Mg3Lu4Co2 (P2/m)

This crystal was modelled from Mg3Y4Co2 (P2/m; itself a constructed crystal) by replacing Y by Lu.

How was it computed?
We optimised the atoms and lattice with plane-wave r2SCAN in our DFT code, keeping the symmetry. For comparison we relaxed it with the hybrid HSE06 (our DFT code), PBEsol (our DFT code) and the machine-learned potential PET-OMat-S.

Computing times, on virtual CPUs of a shared AMD EPYC server
Method | k-points | One run
r2SCAN (our DFT code) | 4×8×4 | 98 s on 1 CPU
r2SCAN (VASP) | 4×8×4 | not given
PBEsol (our DFT code) | 4×8×4 | 55 s on 1 CPU
r2SCAN (our DFT code, second run) | 4×8×4 | 89 s on 2 CPUs
OFR2 (VASP) | 4×8×4 | not given
HSE06 (our DFT code) | 4×8×4 | 83 s on 6 CPUs
PET-OMat-S | n/a | under 1 s on 1 CPU
One run is the wall time to compute the 9-atom cell from scratch, at fixed geometry with those k-points, plus any analysis of its bands, orbitals and charges, which differs between methods.

The properties listed below are for a state with no moment on Co. HSE06 tends to make a metal's bands too wide and its moments too large, so a GGA is often nearer to measurement. The density of states is a broadened average over interpolated bands, and can be 20% or more from the value at the Fermi level itself.

Where are the atoms?
The crystal is monoclinic, P2/m (No. 10), with a = 7.415 Å, b = 3.575 Å, c = 8.044 Å, β = 110.0°. Its sites are Mg 1b (0, 1/2, 0), 2n (0.289, 1/2, 0.496); Co 2n (0.645, 1/2, 0.105); Lu 2m (0.103, 0, 0.728), 2m (0.398, 0, 0.176).

What does the calculation predict?
Property | r2SCAN | HSE06 | PBEsol | PET-OMat-S
Formation energy (eV/atom) | −0.101 | −0.034 | −0.151 | −0.176
Volume per atom (Å³) | 22.26 | 22.75 | 21.65 | 22.63
Bulk modulus (GPa) | n/a | n/a | n/a | 48
Density of states within 0.4 eV of E_F (states/eV per atom) | 0.78 | 0.54 | 0.86 | n/a

It has no band gap in r2SCAN, and the states at the Fermi level are mainly Lu d and Co d. It has none in HSE06 either.

What is known of its stability?
At 0 K, PET-OMat-S finds no imaginary vibration in a supercell of 18 atoms.